Relaxed structures: RaO

The crystal structure of RaO was changed from rocksalt to zinc blende, P63/mmc or wurtzite. The composition was held, and the atoms and the lattice relaxed within each structure's symmetry.

RaO (Fm-3m), relaxed in PBEsol (VASP):
{"group": "Fm-3m", "cell": {"a": 5.674}, "sites": [["O", "4b", 0, 0, 0.5], ["Ra", "4a", 0, 0, 0]]}

RaO (Fm-3m), relaxed in GAM (VASP):
{"group": "Fm-3m", "cell": {"a": 5.833}, "sites": [["O", "4b", 0, 0, 0.5], ["Ra", "4a", 0, 0, 0]]}

RaO (Fm-3m), relaxed in HSEsol (VASP):
{"group": "Fm-3m", "cell": {"a": 5.653}, "sites": [["O", "4b", 0, 0, 0.5], ["Ra", "4a", 0, 0, 0]]}

RaO (F-43m), relaxed in PBEsol (VASP):
{"group": "F-43m", "cell": {"a": 6.048}, "sites": [["O", "4d", 0.25, 0.25, 0.75], ["Ra", "4a", 0, 0, 0]]}

RaO (F-43m), relaxed in GAM (VASP):
{"group": "F-43m", "cell": {"a": 6.209}, "sites": [["O", "4d", 0.25, 0.25, 0.75], ["Ra", "4a", 0, 0, 0]]}

RaO (F-43m), relaxed in r2SCAN (VASP):
{"group": "F-43m", "cell": {"a": 6.116}, "sites": [["O", "4d", 0.25, 0.25, 0.75], ["Ra", "4a", 0, 0, 0]]}

RaO (F-43m), relaxed in HSE06 (VASP):
{"group": "F-43m", "cell": {"a": 6.098}, "sites": [["O", "4d", 0.25, 0.25, 0.75], ["Ra", "4a", 0, 0, 0]]}

RaO (P63/mmc), relaxed in PBEsol (VASP):
{"group": "P6_3/mmc", "cell": {"a": 3.879, "c": 6.728}, "sites": [["O", "2a", 0, 0, 0], ["Ra", "2c", "1/3", "2/3", 0.25]]}

RaO (P63/mmc), relaxed in GAM (VASP):
{"group": "P6_3/mmc", "cell": {"a": 4.002, "c": 6.947}, "sites": [["O", "2a", 0, 0, 0], ["Ra", "2c", "1/3", "2/3", 0.25]]}

RaO (P63mc), relaxed in PBEsol (VASP):
{"group": "P6_3mc", "cell": {"a": 4.446, "c": 6.445}, "sites": [["O", "2b", "1/3", "2/3", 0.392], ["Ra", "2b", "1/3", "2/3", 0.984]]}

RaO (P63mc), relaxed in GAM (VASP):
{"group": "P6_3mc", "cell": {"a": 4.495, "c": 6.856}, "sites": [["O", "2b", "1/3", "2/3", 0.3848], ["Ra", "2b", "1/3", "2/3", 0.9912]]}

RaO (P63mc), relaxed in HSEsol (VASP):
{"group": "P6_3mc", "cell": {"a": 4.438, "c": 6.431}, "sites": [["O", "2b", "1/3", "2/3", 0.3916], ["Ra", "2b", "1/3", "2/3", 0.9844]]}

RaO (P63mc), relaxed in HSE06 (VASP):
{"group": "P6_3mc", "cell": {"a": 4.485, "c": 6.475}, "sites": [["O", "2b", "1/3", "2/3", 0.3924], ["Ra", "2b", "1/3", "2/3", 0.9836]]}
